Relaxed surfaces of Zr5COs3 (P4/mmm)

Miller indices refer to the conventional cell with roughly a = 3.3 Å, c = 14.2 Å. A slab's termination, or an adsorbate's site, needn't be the most stable one. Unless it was free, the lattice is the bulk crystal's, which may come from another functional.

A (001) slab (1 C, 3 Os and 5 Zr atoms), relaxed in r2SCAN with the first 3 atoms held:
9
Lattice="3.3069 0 0 0 3.3069 0 0 0 26.9394" pbc="T T F"
Os 1.653 1.653 12.331
Zr 0 0 13.952
Os 1.653 1.653 15.615
Zr 0 0 7.527
Os 1.653 1.653 9.013
Zr 0 0 10.725
Zr 0 0 17.136
Zr 1.653 1.653 19.418
C 0 0 19.46

A (110) slab (5 C, 15 Os and 25 Zr atoms), relaxed in r2SCAN:
45
Lattice="4.6767 0 0 0 14.2165 0 0 0 24.3534" pbc="T T F"
C 2.338 0 7.398
Zr 2.338 2.317 7.43
Zr 2.338 11.9 7.43
Zr 2.338 5.499 7.488
Zr 2.338 8.718 7.488
Zr 0 0 7.618
Os 0 3.807 7.668
Os 0 7.108 7.736
Os 0 10.409 7.668
C 0 0 9.778
Zr 0 2.309 9.81
Os 2.338 3.822 9.828
Zr 0 5.491 9.833
Zr 0 8.726 9.833
Os 2.338 10.395 9.828
Zr 0 11.908 9.81
Zr 2.338 0 9.872
Os 2.338 7.108 9.861
Zr 0 0 12.177
C 2.338 0 12.177
Zr 2.338 2.297 12.177
Os 0 3.808 12.177
Zr 2.338 5.491 12.177
Os 0 7.108 12.177
Zr 2.338 8.726 12.177
Os 0 10.409 12.177
Zr 2.338 11.919 12.177
Zr 2.338 0 14.482
Zr 0 2.309 14.544
Os 2.338 3.822 14.525
Zr 0 5.491 14.52
Os 2.338 7.108 14.492
Zr 0 8.726 14.52
Os 2.338 10.395 14.525
Zr 0 11.908 14.544
C 0 0 14.575
Os 0 7.108 16.617
Zr 0 0 16.736
Os 0 3.807 16.685
Os 0 10.409 16.685
Zr 2.338 2.317 16.923
Zr 2.338 5.499 16.866
Zr 2.338 8.718 16.866
Zr 2.338 11.9 16.923
C 2.338 0 16.955

A (104) slab (10 C, 30 Os and 50 Zr atoms), relaxed in r2SCAN:
90
Lattice="6.6139 0 0 0 19.4186 0 0 0 27.1052" pbc="T T F"
C 0 0.008 7.939
Zr 0 15.196 8.14
Zr 3.307 15.236 8.16
Zr 1.592 18.126 8.522
Zr 5.022 18.126 8.522
Zr 0 10.752 8.669
Zr 3.307 10.754 8.677
Zr 0 1.939 8.819
Os 1.657 13.267 8.826
Os 4.957 13.267 8.826
Zr 3.307 1.978 8.869
Zr 0 6.349 8.856
Zr 3.307 6.367 8.858
Os 1.647 8.637 9.088
Os 4.967 8.637 9.088
Os 1.689 4.129 9.162
Os 4.925 4.129 9.162
C 0 16.955 9.639
C 3.307 17.01 9.639
Zr 0 13.148 10.853
Zr 3.307 13.154 10.861
Zr 1.651 15.935 10.96
Zr 4.963 15.935 10.96
Os 1.657 10.937 11.134
Os 4.957 10.937 11.134
Zr 3.307 18.851 11.137
Os 1.669 1.704 11.163
Os 4.945 1.704 11.163
Zr 0 8.63 11.215
Zr 3.307 8.629 11.217
Zr 0 18.856 11.158
Zr 0 4.092 11.259
Zr 3.307 4.103 11.285
Os 1.651 6.38 11.299
Os 4.963 6.38 11.299
C 0 14.891 12.279
C 3.307 14.92 12.276
Zr 0 10.936 13.388
Zr 3.307 10.943 13.39
Zr 0 1.741 13.493
Zr 3.307 1.737 13.497
Os 1.648 18.835 13.451
Os 4.965 18.835 13.451
Os 1.653 4.078 13.553
Os 4.96 4.078 13.553
Zr 0 6.418 13.608
Zr 3.307 6.414 13.613
Zr 1.653 13.787 13.553
Zr 4.96 13.787 13.553
Os 1.658 8.739 13.654
Os 4.955 8.739 13.654
Zr 0 16.631 13.715
Zr 3.307 16.638 13.717
C 0 12.654 14.829
C 3.307 12.684 14.826
Os 1.656 1.775 15.806
Os 4.958 1.775 15.806
Zr 0 4.053 15.821
Zr 3.307 4.063 15.846
Os 1.638 6.451 15.942
Os 4.976 6.451 15.942
Zr 3.307 8.718 15.947
Zr 0 18.945 15.889
Zr 3.307 18.945 15.89
Zr 0 8.723 15.968
Os 1.65 16.637 15.971
Os 4.964 16.637 15.971
Zr 1.656 11.639 16.145
Zr 4.958 11.639 16.145
Zr 0 14.42 16.244
Zr 3.307 14.427 16.252
C 0 10.564 17.466
C 3.307 10.619 17.466
Os 1.618 4.027 17.943
Os 4.996 4.027 17.943
Os 1.66 18.937 18.017
Os 4.954 18.937 18.017
Zr 0 1.789 18.247
Zr 3.307 1.806 18.249
Zr 0 6.177 18.236
Zr 3.307 6.216 18.286
Os 1.65 14.307 18.279
Os 4.964 14.307 18.279
Zr 0 16.82 18.428
Zr 3.307 16.822 18.437
Zr 1.715 9.448 18.583
Zr 4.899 9.448 18.583
Zr 0 12.338 18.945
Zr 3.307 12.378 18.965
C 3.307 8.148 19.166

A (111) slab (5 C, 15 Os and 25 Zr atoms), relaxed in r2SCAN with the first 17 atoms held:
45
Lattice="4.6767 0 0 2.3384 14.4076 0 0 0 26.2668" pbc="T T F"
C 2.338 13.649 11.224
Zr 4.677 13.649 11.224
Zr 4.677 1.488 11.594
Os 2.338 3.014 11.845
Zr 4.677 4.655 12.115
Os 2.338 6.255 12.378
Zr 4.677 7.855 12.641
Os 2.338 9.496 12.911
Zr 4.677 11.022 13.162
Zr 2.338 13.269 13.531
C 4.677 13.269 13.531
Zr 2.338 1.108 13.901
Os 4.677 2.635 14.152
Zr 2.338 4.276 14.422
Os 4.677 5.875 14.685
Zr 2.338 7.475 14.948
Os 4.677 9.116 15.218
Zr 4.677 5.432 7.696
Os 2.338 6.954 8.04
Zr 4.677 8.623 8.028
Os 2.338 10.277 8.462
Zr 4.677 11.782 8.494
C 4.677 14.097 8.817
Zr 2.338 14.009 9.053
Zr 2.338 1.935 9.173
Os 4.677 3.432 9.627
Zr 2.338 5.003 9.821
Os 4.677 6.638 10.099
Zr 2.338 8.238 10.335
Os 4.677 9.884 10.596
Zr 2.338 11.381 10.836
Zr 2.338 10.595 15.498
Zr 4.677 12.867 15.791
C 2.338 12.861 15.911
Zr 4.677 0.72 16.142
Os 2.338 2.211 16.432
Zr 4.677 3.888 16.792
Os 2.338 5.5 16.759
Zr 4.677 7.073 17.269
Os 2.338 8.766 17.359
Zr 4.677 10.187 17.843
Zr 2.338 12.666 18.074
C 4.677 12.49 18.204
Os 4.677 1.109 18.563
Zr 2.338 0.288 18.701
